Relaxed structures: Fr5Br2I3

In Fr5Br2I3, a fraction x of the Br atoms was replaced by Cl. Every composition used one cell of 10 atoms with 2 of these sites, and the atoms and the lattice relaxed.

Fr5Br2I3 (C2/m), relaxed in PBEsol (VASP):
{"group": "C2/m", "cell": {"a": 17.787, "b": 5.366, "c": 13.194, "beta": 119.65}, "sites": [["Br", "4i", 0.0979, 0.5, 0.9056], ["Fr", "2a", 0, 0, 0], ["Fr", "4i", 0.0963, 0.5, 0.3888], ["Fr", "4i", 0.1958, 0, 0.815], ["I", "2c", 0, 0, 0.5], ["I", "4i", 0.2074, 0, 0.2978]]}

Fr5Br2I3 (C2/m), relaxed in r2SCAN (VASP):
{"group": "C2/m", "cell": {"a": 18.13, "b": 5.476, "c": 13.415, "beta": 119.55}, "sites": [["Br", "4i", 0.0976, 0.5, 0.906], ["Fr", "2a", 0, 0, 0], ["Fr", "4i", 0.0963, 0.5, 0.3882], ["Fr", "4i", 0.1953, 0, 0.8159], ["I", "2c", 0, 0, 0.5], ["I", "4i", 0.2078, 0, 0.2973]]}

Fr5Br2I3 (C2/m), relaxed in SOGGA (VASP):
{"group": "C2/m", "cell": {"a": 17.743, "b": 5.356, "c": 13.154, "beta": 119.61}, "sites": [["Br", "4i", 0.0979, 0.5, 0.9057], ["Fr", "2a", 0, 0, 0], ["Fr", "4i", 0.0964, 0.5, 0.3887], ["Fr", "4i", 0.1955, 0, 0.8148], ["I", "2c", 0, 0, 0.5], ["I", "4i", 0.2074, 0, 0.2977]]}

Fr5BrClI3 (Cm), relaxed in PBEsol (VASP):
{"group": "Cm", "cell": {"a": 17.641, "b": 5.317, "c": 13.129, "beta": 119.79}, "sites": [["Br", "2a", 0.4033, 0, 0.0908], ["Cl", "2a", 0.0987, 0.5, 0.9055], ["Fr", "2a", 0.0045, 0, 0.9969], ["Fr", "2a", 0.0961, 0.5, 0.3883], ["Fr", "2a", 0.1909, 0, 0.8181], ["Fr", "2a", 0.3013, 0.5, 0.178], ["Fr", "2a", 0.4068, 0, 0.6188], ["I", "2a", 0.2102, 0, 0.3], ["I", "2a", 0.2906, 0.5, 0.705], ["I", "2a", 0.4975, 0.5, 0.4984]]}

Fr5BrClI3 (Cm), relaxed in r2SCAN (VASP):
{"group": "Cm", "cell": {"a": 17.959, "b": 5.427, "c": 13.305, "beta": 119.61}, "sites": [["Br", "2a", 0.096, 0.5, 0.9101], ["Cl", "2a", 0.4018, 0, 0.094], ["Fr", "2a", 0.0937, 0.5, 0.3802], ["Fr", "2a", 0.1977, 0, 0.8233], ["Fr", "2a", 0.3099, 0.5, 0.1809], ["Fr", "2a", 0.404, 0, 0.6121], ["Fr", "2a", 0.4949, 0.5, 0.0034], ["I", "2a", 0.0028, 0, 0.5013], ["I", "2a", 0.2102, 0, 0.2939], ["I", "2a", 0.2892, 0.5, 0.7007]]}

Fr5BrClI3 (Cm), relaxed in SOGGA (VASP):
{"group": "Cm", "cell": {"a": 17.585, "b": 5.302, "c": 13.084, "beta": 119.77}, "sites": [["Br", "2a", 0.4033, 0, 0.0905], ["Cl", "2a", 0.0986, 0.5, 0.9055], ["Fr", "2a", 0.0049, 0, 0.997], ["Fr", "2a", 0.0961, 0.5, 0.3884], ["Fr", "2a", 0.1906, 0, 0.8176], ["Fr", "2a", 0.3017, 0.5, 0.1781], ["Fr", "2a", 0.4066, 0, 0.6191], ["I", "2a", 0.2103, 0, 0.2999], ["I", "2a", 0.2906, 0.5, 0.7053], ["I", "2a", 0.4973, 0.5, 0.4985]]}

Fr5Cl2I3 (C2/m), relaxed in PBEsol (VASP):
{"group": "C2/m", "cell": {"a": 17.445, "b": 5.27, "c": 13.022, "beta": 119.87}, "sites": [["Cl", "4i", 0.0975, 0.5, 0.9095], ["Fr", "2a", 0, 0, 0], ["Fr", "4i", 0.093, 0.5, 0.3803], ["Fr", "4i", 0.1934, 0, 0.825], ["I", "2c", 0, 0, 0.5], ["I", "4i", 0.2127, 0, 0.2971]]}

Fr5Cl2I3 (C2/m), relaxed in r2SCAN (VASP):
{"group": "C2/m", "cell": {"a": 17.765, "b": 5.389, "c": 13.167, "beta": 119.56}, "sites": [["Cl", "4i", 0.0969, 0.5, 0.91], ["Fr", "2a", 0, 0, 0], ["Fr", "4i", 0.0933, 0.5, 0.3796], ["Fr", "4i", 0.1924, 0, 0.8264], ["I", "2c", 0, 0, 0.5], ["I", "4i", 0.2134, 0, 0.2963]]}

Fr5Cl2I3 (C2/m), relaxed in SOGGA (VASP):
{"group": "C2/m", "cell": {"a": 17.402, "b": 5.262, "c": 12.986, "beta": 119.82}, "sites": [["Cl", "4i", 0.0974, 0.5, 0.9095], ["Fr", "2a", 0, 0, 0], ["Fr", "4i", 0.0932, 0.5, 0.3803], ["Fr", "4i", 0.193, 0, 0.8247], ["I", "2c", 0, 0, 0.5], ["I", "4i", 0.213, 0, 0.2973]]}
